Relaxed structures: Nb3Mn on amorphous Al2O3

The learned potential PET-MAD made the oxide and the electrode by melting and quenching. DFT then relaxed the atoms toward forces of 0.1 eV/Å.

A periodic stack of oxide and electrode (Al58Mn19Nb55O87), relaxed in r2SCAN:
219
Lattice="10.5 0 0 0 10.5 0 0 0 26.5308" pbc="T T T"
O 7.631 8.796 0.055
Al 9.972 3.716 0.399
O 1.977 6.203 0.447
O 7.008 6.136 0.661
Al 0.324 6.683 0.666
O 4.513 2.084 1.002
O 9.152 2.26 1.109
O 1.228 3.545 1.097
Al 5.011 0.18 1.26
O 4.075 4.904 1.293
O 2.543 9.905 1.271
O 6.762 0.488 1.398
Al 7.38 2.145 1.446
O 9.943 5.301 1.411
O 6.56 3.771 1.456
Al 9.96 0.713 1.551
O 5.571 8.87 1.776
Al 7.373 9.335 1.784
O 0.358 7.975 1.932
Al 2.752 5.829 1.98
Al 4.907 3.519 2.051
O 0.902 1.349 2.276
Al 7.078 6.209 2.445
Al 1.897 8.702 2.39
O 9.047 9.935 2.407
O 3.119 7.477 2.587
O 7.887 7.784 2.671
Al 2.507 0.701 2.776
Al 1.293 3.141 2.831
O 4.286 0.402 2.915
Al 4.779 7.92 3.046
O 7.581 2.217 3.243
Al 9.684 5.06 3.177
Al 9.522 8.231 3.217
O 7.96 4.954 3.304
O 5.542 6.348 3.291
O 2.017 5.041 3.378
O 2.71 2.358 3.535
O 5.348 3.67 3.737
O 1.72 9.853 3.737
O 10.368 3.574 3.822
O 9.967 6.548 3.973
Al 7.146 3.678 4.289
Al 5.013 0.117 4.528
O 4.727 8.868 4.521
Al 8.043 1.197 4.621
O 6.683 0.215 4.849
O 9.826 0.956 4.828
Al 4.966 5.129 4.766
O 10.034 8.728 4.893
Al 2.398 5.514 5.136
Al 0.52 10.16 5.092
O 3.866 6.523 5.235
Al 2.986 2.517 5.303
Al 10.084 2.674 5.453
O 8.191 2.801 5.536
O 3.517 4.168 5.493
O 6.528 4.903 5.548
O 3.838 0.966 5.626
Al 10.207 7.082 5.647
O 1.342 2.58 5.939
Al 4.646 7.913 5.999
O 1.236 6.354 6.13
O 1.484 10.113 6.534
O 6.209 7.388 6.557
O 8.912 6.752 6.779
Al 7.205 5.902 6.868
Al 3.135 0.057 7.101
O 4.096 9.034 7.221
Mn 8.815 3.215 7.624
Nb 0.59 2.961 7.953
Nb 1.809 6.499 8.409
Nb 8.971 8.532 8.406
Nb 9.491 5.414 8.592
Nb 6.093 7.811 8.614
Nb 0.763 10.102 8.567
Mn 9.554 1.181 8.747
Nb 6.235 3.318 8.847
Mn 3.279 3.12 8.889
Nb 5.108 0.806 9.1
Mn 7.099 5.478 9.283
Nb 4.353 5.474 9.428
Mn 2.829 0.95 9.457
Nb 3.548 8.741 9.598
Nb 7.61 0.026 9.768
Nb 8.678 2.896 10.236
Nb 1.359 4.584 10.237
Nb 0.27 7.643 10.264
Nb 0.955 1.979 10.594
Nb 7.897 7.712 10.794
Mn 5.356 7.058 10.874
Nb 4.029 3.068 10.968
Mn 5.733 9.335 10.97
Mn 6.451 1.653 11.134
Mn 1.855 9.705 11.166
Nb 2.507 6.798 11.482
Nb 9.837 10.436 11.453
Mn 4.174 0.511 11.576
Nb 6.526 4.617 11.557
Nb 9.225 5.308 11.616
Mn 4.458 5.626 12.518
Nb 2.139 0.891 12.934
Nb 3.939 8.94 12.86
Nb 6.814 10.118 12.928
Nb 0.043 3.159 13.013
Nb 9.39 7.975 13.03
Mn 1.285 8.622 12.999
Mn 0.744 5.957 13.072
Nb 7.888 2.531 13.162
Nb 2.518 4.081 13.217
Nb 6.391 7.221 13.413
Nb 5.105 2.262 13.505
Mn 5.76 4.713 14.005
Nb 9.956 0.132 14.169
Nb 8.611 5.426 14.331
Nb 3.123 6.724 14.37
Mn 4.173 0.324 14.552
Nb 7.147 0.866 15.433
Nb 0.174 7.58 15.416
Nb 1.74 1.946 15.548
Nb 9.453 2.844 15.527
Nb 2.285 9.522 15.464
Nb 8.01 8.303 15.6
Nb 5.272 8.927 15.64
Mn 7.009 3.696 15.661
Nb 4.182 4.054 15.722
Nb 1.1 4.869 15.696
Mn 6.121 6.151 15.759
Nb 9.857 0.253 16.749
Mn 4.171 0.688 16.835
Nb 3.702 6.764 16.943
Mn 5.796 2.273 17.007
Nb 8.912 5.574 17.042
Nb 8.067 2.398 17.899
Nb 3.088 2.768 17.895
Nb 6.166 4.792 17.88
Nb 6.934 10.145 17.875
Nb 0.357 3.137 17.976
Nb 1.359 7.51 18.066
Nb 6.496 7.465 18.065
Nb 9.322 8.435 18.179
Nb 3.64 9.364 18.196
Nb 1.399 0.558 18.447
Al 3.515 5.506 19.185
O 3.201 3.815 19.684
Al 8.462 4.719 19.717
O 6.695 4.794 20.092
O 8.356 2.854 20.168
O 0.375 3.471 20.239
O 6.387 7.503 20.206
O 1.418 7.321 20.271
O 9.288 8.451 20.307
O 3.847 9.313 20.317
O 6.486 10.207 20.285
Al 7.129 1.467 20.403
Al 7.557 8.782 20.47
O 0.606 0.94 20.569
Al 2.027 3.375 20.86
O 4.027 5.946 20.854
Al 5.777 6.021 20.85
Al 4.902 0.036 21.016
Al 9.761 2.067 21.018
O 9.498 5.666 21.008
Al 10.319 7.278 21.061
O 5.507 1.773 21.2
Al 2.707 8.22 21.151
O 8.464 0.846 21.656
O 2.669 2.076 21.917
Al 1.596 0.65 21.985
O 1.778 4.75 22.031
O 1.704 9.404 21.985
Al 10.494 4.631 22.07
O 7.558 8.756 22.292
Al 4.379 2.194 22.544
O 10.002 3.008 22.544
Al 3.292 5.55 22.569
O 6.127 6.091 22.639
O 3.226 7.414 22.615
O 4.274 0.195 22.683
O 4.475 4.016 22.732
O 0.005 7.546 22.879
Al 8.296 10.24 23.029
Al 6.591 7.685 23.255
Al 5.966 4.528 23.523
Al 0.838 9.099 23.517
O 0.783 0.473 23.56
O 7.358 3.455 23.576
O 9.787 5.178 23.679
O 6.906 0.183 24.039
O 5.254 8.565 23.997
Al 9.207 3.511 24.145
O 9.452 9.392 24.137
O 5.112 1.906 24.236
Al 9.436 6.803 24.177
Al 5.155 10.391 24.208
O 3.276 5.873 24.372
Al 3.664 7.645 24.371
O 8.93 1.675 24.512
Al 7.16 1.885 24.476
O 7.625 7.101 24.578
O 2.262 8.867 24.829
Al 0.084 1.179 25.036
O 5.618 4.583 25.331
O 0.304 3.047 25.359
O 3.372 3.6 25.672
O 1.87 1.158 25.804
Al 4.909 2.682 25.835
O 8.664 4.261 25.832
O 10.029 7.431 25.794
Al 9.204 9.068 25.848
O 4.736 7.093 25.942
Al 3.911 5.386 25.957
Al 2.687 10.133 26.046
O 4.467 10.381 25.953
O 6.726 2.384 26.105
Al 1.91 2.871 26.147
Al 6.508 7.437 26.107
Al 7.043 4.475 26.443
O 10.105 10.481 26.434

A periodic stack of oxide and electrode (Al58Mn19Nb55O87), relaxed in r2SCAN:
219
Lattice="10.5 0 0 0 10.5 0 0 0 27.2432" pbc="T T T"
O 1.4 2.087 0.009
Al 2.976 6.054 0.301
O 6.333 3.706 0.352
O 9.128 4.742 0.358
Al 0.372 0.642 0.489
O 6.57 6.195 0.532
Al 5.882 2.002 0.621
O 4.098 1.581 0.727
O 2.982 4.365 0.715
O 1.788 10.013 0.867
Al 3.631 10.333 0.852
Al 2.787 2.743 1.023
Al 1.206 8.114 1.14
O 1.158 6.29 1.171
Al 5.765 7.757 1.195
Al 7.554 4.9 1.293
O 9.829 8.361 1.362
Al 10.241 5.421 1.567
O 4.151 6.874 1.554
O 5.024 9.581 1.681
O 10.24 1.274 2.013
O 6.322 1.55 2.285
O 8.81 6.2 2.382
O 2.364 2.497 2.74
O 6.691 7.807 2.685
O 8.158 9.87 2.673
O 0.278 4.251 2.765
O 2.026 8.142 2.795
Al 8.535 8.073 2.806
Al 6.381 10.276 2.757
O 7.461 4.177 2.89
Al 0.593 2.53 2.953
Al 3.318 6.845 3.132
Al 9.333 0.551 3.464
Al 6.729 2.757 3.684
O 2.722 5.259 3.659
Al 3.134 3.536 4.028
Al 8.158 5.576 4.008
O 7.984 1.496 4.209
O 4.872 3.075 4.233
Al 0.87 5.114 4.349
Al 1.153 8.577 4.251
O 0.014 1.745 4.379
Al 6.148 7.751 4.433
O 5.928 9.711 4.353
O 10.278 9.693 4.358
O 4.282 7.507 4.501
O 8.406 7.451 4.533
O 6.421 5.926 4.658
O 0.951 6.886 4.843
O 9.594 4.969 4.922
O 1.628 3.635 5.162
O 7.199 3.461 5.439
O 2.198 9.246 5.519
O 3.437 1.53 5.855
Al 0.62 2.338 5.912
Al 8 1.875 5.981
Al 4.895 2.443 5.974
Al 3.49 8.091 5.976
Al 6.372 4.886 6.076
Al 5.992 10.046 6.093
O 6.67 8.296 6.183
Al 10.209 10.005 6.211
O 6.229 1.288 6.27
Al 8.296 7.555 6.443
O 8.71 0.311 6.645
O 9.998 8.266 6.616
Al 2.789 0.166 6.732
O 0.967 0.748 6.668
O 9.534 2.842 6.657
Al 9.326 4.625 6.698
Al 0.826 7.056 6.668
O 4.997 4.045 6.804
O 7.861 5.735 6.776
O 4.43 9.372 6.763
O 2.571 7.01 6.991
O 0.228 5.545 7.242
Nb 6.022 8.322 8.292
Nb 8.803 0.251 8.889
Nb 4.585 4.113 8.901
Nb 1.294 0.919 9.031
Nb 7.736 5.595 9.078
Nb 2.606 6.992 9.112
Nb 9.392 2.883 9.282
Nb 3.66 9.453 9.338
Nb 0.029 5.384 9.38
Nb 4.544 1.471 9.462
Nb 8.633 8.068 9.614
Mn 6.605 10.098 9.628
Nb 5.13 6.262 10.094
Nb 1.876 3.172 10.168
Nb 0.799 9.196 10.183
Mn 6.987 4.005 10.422
Nb 7.284 1.718 11.091
Nb 6.08 8.429 11.249
Mn 8.841 9.679 11.443
Mn 4.92 0.32 11.513
Nb 10.416 1.103 11.552
Nb 4.687 3.367 11.634
Nb 2.494 5.231 11.571
Nb 0.407 7.09 11.688
Nb 3.139 8.075 11.696
Nb 2.669 0.666 11.791
Nb 9.78 3.861 11.832
Nb 8.172 6.374 11.833
Mn 7.028 10.09 12.709
Nb 5.372 6.149 12.923
Nb 2.102 3.279 13.291
Nb 7.259 3.899 13.317
Nb 5.287 1.527 13.63
Nb 8.424 1.19 13.734
Mn 6.88 8.011 13.745
Nb 9.145 8.53 13.676
Nb 1.269 9.224 13.679
Nb 10.368 5.489 13.934
Nb 4.421 9.26 13.856
Nb 2.697 6.546 14.116
Mn 7.98 5.999 14.557
Nb 4.434 4.255 14.661
Nb 10.466 2.395 14.782
Nb 2.403 1.026 15.018
Mn 5.519 7.125 15.303
Nb 6.989 10.056 15.471
Mn 8.818 3.918 15.636
Mn 3.169 8.253 15.666
Nb 6.481 2.508 15.774
Mn 6.585 5.16 15.861
Nb 10.049 9.972 15.904
Mn 4.468 0.292 15.965
Nb 1.477 4.293 16.049
Mn 7.974 7.635 16.051
Nb 0.668 7.377 16.215
Mn 3.768 2.634 16.408
Nb 3.847 5.95 16.823
Mn 2.009 9.584 16.935
Nb 8.777 1.465 17.066
Mn 1.224 1.779 17.163
Nb 5.156 8.818 17.155
Nb 9.192 5.693 17.284
Mn 5.197 4 17.706
Nb 8.169 8.966 17.848
Nb 6.04 1.137 18.007
Mn 1.186 5.74 18.032
Nb 3.184 0.926 18.173
Nb 7.547 3.786 18.249
Nb 6.477 6.492 18.176
Nb 2.683 7.825 18.394
Nb 0.377 10.24 18.546
Nb 10.396 3.233 18.572
Nb 2.614 4.109 18.845
Mn 4.778 2.702 19.266
Al 8.406 0.738 19.649
O 6.541 7.197 20.229
O 3.461 8.294 20.268
O 0.037 2.783 20.419
O 0.607 9.333 20.421
Al 6.137 4.784 20.663
O 2.28 4.893 20.68
O 5.56 3.054 20.934
Al 0.707 5.998 20.865
Al 4.912 7.505 20.949
O 9.66 7.108 21.1
O 9.002 0.216 21.241
Al 2.075 8.873 21.231
O 4.708 5.731 21.319
Al 7.923 6.894 21.371
Al 9.628 9.004 21.532
O 1.722 7.253 21.883
Al 0.621 2.992 22.017
Al 3.452 4.528 21.994
O 7.283 5.387 22.107
O 6.779 0.634 22.189
O 5.184 8.773 22.16
O 7.952 8.424 22.289
O 2.355 3.018 22.394
O 0.225 4.761 22.36
Al 5.814 2.106 22.488
O 2.437 10.033 22.528
Al 8.499 1.201 22.787
Al 6.727 9.523 22.911
O 10.341 1.656 22.979
O 7.444 2.791 23.136
O 10.407 9.288 23.113
O 4.663 3.559 23.16
O 4.473 1.028 23.262
Al 4.142 9.712 23.291
O 3.136 5.511 23.528
Al 2.305 7.02 23.505
Al 0.99 0.206 23.573
Al 7.377 4.479 23.647
Al 3.323 2.273 23.677
Al 0.024 5.251 24.012
O 3.283 8.304 24.232
O 8.264 0.237 24.285
O 0.734 6.833 24.337
O 5.744 9.512 24.414
O 1.922 1.43 24.506
Al 4.265 4.681 24.629
O 8.845 4.957 24.562
Al 10.384 8.408 24.653
O 6.117 4.799 24.911
O 1.121 9.595 25.223
O 3.337 3.273 25.252
O 0.577 4.128 25.342
Al 1.688 2.774 25.626
O 9.199 7.96 25.775
Al 2.654 8.905 25.765
Al 8.276 0.944 25.859
Al 9.394 4.042 26.008
O 8.943 2.454 26.114
Al 5.84 9.815 26.106
O 4.189 5.744 26.17
O 4.057 9.781 26.457
O 6.563 0.902 26.599
Al 5.777 5.133 26.626
O 2.318 7.699 26.96
O 9.371 10.485 26.963
O 6.859 8.762 27.201
Al 8.742 8.809 27.169

A periodic stack of oxide and electrode (Al58Mn19Nb55O87), relaxed in r2SCAN:
219
Lattice="10.5 0 0 0 10.5 0 0 0 27.168" pbc="T T T"
O 1.274 5.04 0
O 4.238 5.553 0.029
O 7.134 4.22 0.307
O 10.36 7.68 0.285
O 2.897 0.515 0.359
O 5.026 2.541 0.44
O 6.216 0.029 0.537
Al 5.435 4.288 0.521
Al 6.031 8.816 0.514
O 0.648 1.769 0.75
O 7.766 8.347 0.919
Al 0.942 3.53 0.951
Al 2.745 5.435 1.012
O 4.509 8.489 1.334
Al 6.143 1.471 1.424
O 1.35 9.429 1.416
Al 8.263 3.754 1.524
O 2.574 3.767 1.724
Al 1.576 0.644 1.899
O 7.87 1.992 1.907
O 10.013 4.051 1.859
O 1.994 6.577 2.117
Al 0.738 7.896 2.131
O 5.108 4.415 2.29
O 9.681 7.076 2.719
O 6.379 7.206 2.707
Al 8.058 7.941 2.716
Al 3.85 3.035 2.798
O 7.963 4.948 2.773
Al 8.764 0.912 3.047
O 2.823 1.316 2.982
O 5.253 1.722 2.963
Al 6.318 5.448 3.041
Al 4.799 8.033 2.964
O 0.054 0.843 3.12
O 8.117 9.74 3.235
Al 9.788 5.309 3.315
Al 4.195 0.625 3.892
O 3.984 6.76 3.87
Al 2.18 6.485 3.966
O 1.343 8.086 3.974
O 1.019 5.098 4.078
O 4.846 9.449 4.106
O 3.552 3.652 4.469
O 7.981 7.68 4.725
O 8.67 1.451 4.766
O 6.204 5.466 4.753
Al 0.103 1.078 4.945
O 9.097 5.151 5.015
Al 8.216 9.382 5.017
O 0.514 2.824 5.384
Al 1.959 4.058 5.394
Al 0.917 8.984 5.418
O 9.853 9.786 5.416
O 1.611 0.152 5.453
Al 4.605 6.013 5.459
Al 7.68 6.131 5.491
O 4.091 1.254 5.551
O 2.719 5.866 5.745
Al 4.458 2.986 5.936
Al 5.302 9.117 5.888
O 6.246 2.69 6.113
Al 9.88 4.029 6.119
O 6.911 9.953 6.102
Al 7.717 1.706 6.272
O 5.347 7.41 6.319
O 3.769 9.459 6.65
Al 2.862 0.532 6.68
O 4.958 4.704 6.717
O 1.072 7.884 6.792
O 2.862 3.283 6.909
O 8.559 3.223 6.955
O 0.576 4.939 7.048
O 7.446 5.678 7.181
Al 1.824 6.307 7.305
Al 6.693 3.986 7.368
Nb 8.106 10.178 8.195
Nb 5.447 6.615 8.376
Nb 10.458 8.555 8.518
Nb 3.225 8.862 8.545
Nb 4.027 4.304 8.613
Nb 0.697 0.509 8.941
Nb 1.699 2.877 8.889
Nb 8.86 2.292 8.951
Nb 8.061 5.923 9.229
Nb 0.189 5.067 9.327
Nb 3.735 1.2 9.501
Nb 7.302 8.367 9.916
Nb 2.656 6.191 9.998
Nb 6.309 3.516 10.115
Mn 4.645 7.898 10.209
Nb 6.76 0.618 10.311
Mn 10.052 7.255 10.368
Nb 1.799 8.934 10.747
Mn 4.466 9.926 10.86
Mn 10.226 2.197 11
Nb 9.468 10.128 11.133
Nb 3.881 3.594 11.345
Nb 2.029 1.108 11.557
Nb 5.744 6.027 11.56
Mn 8.245 2.239 11.73
Nb 8.738 4.834 11.652
Nb 1.188 3.913 11.845
Mn 8.612 7.377 11.983
Mn 3.453 7.613 12.263
Nb 5.098 1.202 12.433
Nb 0.766 6.531 12.432
Nb 6.353 8.903 12.458
Mn 3.189 5.611 12.686
Mn 0.58 9.026 12.878
Nb 6.687 3.526 13.079
Mn 7.611 0.781 13.227
Nb 0.126 1.052 13.474
Nb 3.467 9.842 13.466
Mn 7.487 6.348 13.617
Nb 2.755 2.688 13.863
Nb 8.693 9.28 13.931
Nb 9.758 3.891 13.995
Nb 4.862 7.28 14.338
Nb 4.733 4.671 14.692
Nb 9.674 6.854 14.778
Nb 2.093 7.949 14.824
Nb 1.675 5.152 15.026
Nb 5.417 2.043 15.154
Nb 6.093 9.987 15.27
Nb 8.378 1.571 15.386
Mn 7.011 7.721 15.48
Nb 7.479 4.875 15.635
Nb 2.987 0.323 15.825
Nb 0.262 9.75 15.938
Nb 0.703 2.546 16.106
Mn 4.46 8.644 16.459
Mn 3.21 6.153 16.584
Mn 8.453 9.543 16.581
Nb 3.359 3.194 16.796
Mn 9.829 5.107 16.773
Mn 0.809 7.126 16.91
Nb 5.441 6.221 17.246
Mn 8.524 7.087 17.192
Nb 6.09 3.368 17.447
Mn 6.945 0.988 17.643
Nb 9.031 3.289 17.783
Nb 1.679 0.866 17.882
Nb 2.688 8.481 17.904
Nb 1.59 4.976 18.009
Nb 6.788 8.726 18.02
Nb 4.881 0.464 18.141
Nb 9.347 0.529 18.149
Nb 10.212 8.271 18.517
Nb 7.705 5.591 18.737
Al 7.267 2.211 19.849
O 8.829 3.049 20.078
O 1.878 5.165 20.099
O 2.995 8.117 20.138
Al 0.898 10.391 20.169
O 4.943 10.219 20.32
Al 1.817 6.875 20.459
O 0.135 7.432 20.459
O 5.739 2.517 20.868
O 7.791 6.134 20.875
O 2.401 0.175 21.23
O 10.147 0.647 21.234
Al 3.652 9.361 21.174
Al 9.893 2.443 21.282
O 1.054 2.919 21.293
Al 9.095 7.255 21.318
Al 5.786 0.807 21.386
O 7.528 0.92 21.434
O 8.339 8.74 21.614
Al 2.038 4.395 21.712
O 3.389 3.182 21.754
Al 2.285 1.782 21.945
O 4.894 5.539 21.866
Al 5.083 3.715 22.047
Al 8.769 10.316 21.987
Al 6.67 5.789 22.174
O 2.223 6.389 22.262
O 6.884 4.097 22.63
O 9.773 6.61 22.827
O 4.185 8.63 22.767
O 5.023 0.719 22.964
O 9.549 2.933 22.956
Al 4.244 6.809 22.998
O 1.102 8.857 23.151
Al 0.943 7.169 23.277
O 1.442 1.329 23.474
O 6.239 6.939 23.466
O 1.732 4.101 23.616
O 9.302 10.484 23.721
Al 8.067 3.453 23.797
O 4.724 3.465 23.89
Al 0.525 2.802 24.025
Al 0.649 10.271 23.986
Al 5.463 1.928 24.246
Al 4.693 9.886 24.294
O 7.243 1.936 24.501
Al 9.295 6.277 24.507
Al 3.248 4.231 24.645
O 3.731 6.065 24.585
O 6.6 9.651 24.574
O 8.531 4.805 24.741
Al 6.8 7.889 24.819
Al 7.992 0.303 24.899
O 0.514 6.561 24.909
O 4.582 0.93 25.335
O 8.486 7.676 25.321
O 10.238 2.267 25.46
O 3.739 8.954 25.482
O 1.042 10.15 25.752
O 2.927 3.139 25.947
Al 4.062 7.15 26.096
O 5.815 7.649 26.255
O 8.967 10.354 26.393
Al 10.498 0.923 26.492
Al 3.731 1.752 26.638
Al 0.937 6.649 26.574
O 2.441 7.486 26.826
Al 8.978 8.556 26.852
Al 2.436 9.403 26.858

A periodic stack of oxide and electrode (Al58Mn19Nb55O87), relaxed in r2SCAN:
219
Lattice="10.5 0 0 0 10.5 0 0 0 27.8475" pbc="T T T"
Al 1.107 8.455 0.091
O 4.217 3.048 0.341
O 7.548 9.91 0.27
O 5.211 7.819 0.426
Al 8.883 5.626 0.55
O 4.639 0.276 0.63
Al 3.357 1.591 0.612
Al 1.662 5.851 0.632
O 8.263 3.921 0.773
Al 4.002 9.105 0.765
O 9.444 1.187 0.889
Al 5.796 3.561 0.92
Al 9.286 9.945 1.04
Al 6.335 0.354 1.143
O 7.745 6.747 1.076
O 10.475 5.423 1.238
O 6.711 2.061 1.306
Al 0.778 1.39 1.411
O 1.821 7.485 1.497
Al 6.139 6.735 1.625
O 0.651 10.062 1.719
Al 8.545 2.455 1.778
O 5.337 5.08 1.839
O 2.511 1.657 2.199
O 2.164 4.845 2.171
O 10.474 2.75 2.371
O 3.604 9.237 2.505
O 9.007 9.093 2.574
Al 0.482 4.459 2.692
Al 3.787 5.055 2.835
O 6.369 10.147 2.831
Al 2.545 7.884 3.039
O 6.417 7.435 3.256
O 3.837 6.718 3.425
Al 7.494 8.834 3.439
Al 0.055 9.597 3.364
O 8.15 2.255 3.495
Al 4.726 10.007 3.7
Al 3.111 2.27 3.767
O 4.646 1.26 3.969
O 3.893 3.874 4.119
O 1.19 8.43 4.079
O 9.967 4.375 4.16
O 10.114 0.507 4.305
Al 6.51 1.801 4.301
Al 10.045 2.412 4.292
O 1.553 2.758 4.544
Al 5.165 7.231 4.559
O 1.752 5.902 4.971
O 4.802 8.859 4.956
O 8.134 9.038 5.033
O 6.165 3.147 5.355
Al 1.9 4.251 5.553
O 5.547 5.902 5.606
Al 1.074 7.371 5.594
Al 8.871 0.254 5.659
O 7.271 0.995 5.68
Al 9.679 5.081 5.794
O 9.857 6.877 5.847
Al 4.839 4.21 5.901
O 9.418 2.165 6.08
O 8.122 4.582 6.426
Al 7.583 2.754 6.514
Al 8.706 8.123 6.466
O 0.479 4.169 6.622
O 3.224 4.055 6.66
O 1.563 8.405 6.91
O 9.541 9.652 6.909
Al 6.765 5.666 7.038
O 7.489 7.254 7.318
O 1.025 1.017 7.458
Al 0.123 2.601 7.538
O 5.684 4.312 7.522
Al 0.617 9.764 7.772
O 7.664 2.339 8.235
Nb 2.515 4.472 8.721
Nb 2.239 7.735 8.855
Nb 5.371 9.292 9.17
Nb 1.828 1.284 9.442
Nb 5.41 4.755 9.469
Nb 8.74 3.627 9.593
Nb 7.505 6.811 9.583
Nb 7.084 1.081 9.757
Nb 4.387 1.495 9.893
Mn 0.761 3.574 9.93
Nb 0.013 6.073 9.915
Mn 4.592 7.029 9.962
Mn 0.855 9.234 10.13
Mn 3.208 9.535 10.235
Mn 9.327 8.561 10.429
Nb 10.05 0.87 10.604
Mn 6.644 8.623 10.967
Nb 3.021 5.727 11.121
Mn 7.884 4.893 11.289
Nb 2.924 3.171 11.495
Nb 6.015 3.166 11.743
Mn 8.17 10.012 11.736
Nb 1.162 7.688 11.974
Nb 5.516 0.261 12.097
Nb 5.929 6.173 12.144
Nb 2.332 0.19 12.241
Nb 4.004 8.317 12.195
Nb 8.382 2.022 12.321
Nb 10.488 4.497 12.299
Nb 8.906 7.028 12.33
Mn 0.796 2.081 12.413
Nb 10.136 9.852 13.221
Mn 3.981 1.934 13.307
Mn 2.709 5.99 13.597
Nb 6.704 8.392 13.593
Nb 7.871 4.515 13.774
Nb 4.709 4.446 14.064
Mn 0.592 6.551 14.105
Nb 1.902 3.644 14.241
Nb 6.398 2.18 14.575
Nb 4.508 10.22 14.583
Nb 1.837 8.608 14.673
Nb 7.795 0.008 14.789
Nb 1.893 0.98 14.885
Nb 9.659 2.357 14.909
Nb 4.371 7.275 14.956
Mn 6.98 6.337 15.077
Nb 9.073 7.984 15.298
Nb 10.014 5.123 15.771
Mn 7.308 3.855 16.145
Nb 3.901 2.652 16.204
Nb 2.437 5.501 16.202
Nb 10.491 10.493 16.396
Nb 6.212 8.194 16.594
Mn 1.03 3.139 16.775
Nb 5.329 5.267 16.812
Nb 5.873 0.657 17.034
Mn 8.236 1.642 17.064
Nb 3.239 9.724 17.066
Nb 0.524 7.546 17.162
Nb 8.161 6.013 17.535
Mn 2.183 1.494 17.639
Nb 8.362 9.474 17.664
Mn 9.26 3.345 17.771
Mn 0.866 4.917 18.096
Nb 3.49 7.06 18.106
Nb 6.293 3.443 18.456
Nb 3.442 4.189 18.768
Nb 1.005 9.563 18.818
Nb 0.137 1.752 18.955
Nb 5.191 9.296 19.081
Nb 4.007 1.303 19.236
Nb 7.495 1.03 19.288
Nb 6.066 6.463 19.293
O 8.389 6.223 19.739
Al 8.989 7.928 19.843
Al 9.331 4.678 19.941
O 0.511 5.228 20.229
O 0.139 8.516 20.442
O 2.931 4.012 20.892
O 2.948 1.205 20.992
O 0.355 2.167 21.095
O 8.366 0.823 21.302
Al 4.546 4.968 21.397
O 6.2 6.265 21.422
O 8.109 8.252 21.404
O 8.522 4.016 21.566
Al 1.671 5.341 21.58
Al 3.741 10.221 21.597
Al 2.053 2.597 21.739
Al 9.209 2.326 21.783
Al 0.825 8.473 22.017
O 3.318 6.084 22.216
O 2.539 8.919 22.207
Al 8.504 9.784 22.162
Al 7.094 4.922 22.305
O 5.62 4.021 22.459
Al 6.775 7.639 22.524
O 0.824 6.781 22.555
O 1.239 4.057 22.788
O 10.148 9.509 22.953
Al 3.47 7.617 23.09
O 4.388 0.181 23.225
O 5.162 8.122 23.191
O 2.89 2.324 23.315
O 7.26 9.418 23.377
O 9.037 2.034 23.572
O 7.474 6.258 23.574
Al 0.419 6.105 24.116
Al 5.653 9.773 24.063
Al 4.252 1.698 24.324
Al 2.256 3.689 24.295
O 9.607 4.959 24.411
O 6.144 1.077 24.731
Al 9.795 3.236 24.677
Al 10.179 9.316 24.713
Al 7.89 1.255 24.827
O 1.86 5.378 24.849
O 2.769 7.883 24.782
O 9.895 7.513 24.853
Al 8.442 6.399 25.085
O 0.898 2.68 25.207
O 3.831 3.379 25.274
O 1.098 10.057 25.458
O 8.755 10.225 25.451
O 3.285 0.771 25.602
Al 3.072 9.466 25.64
O 4.941 9.121 25.683
O 8.459 2.675 25.842
Al 1.595 1.22 25.933
O 4.549 6.197 26.016
Al 2.685 6.427 25.997
O 7.313 7.694 26.037
Al 5.539 7.597 26.399
O 8.577 5.445 26.636
Al 4.3 4.347 26.673
Al 8.228 9.047 26.715
Al 7.784 3.892 26.865
O 1.259 6.955 27.017
O 6.089 4.141 27.087
O 2.853 5.147 27.385
O 2.703 9.161 27.426
O 9.845 8.858 27.588
O 1.71 1.479 27.702
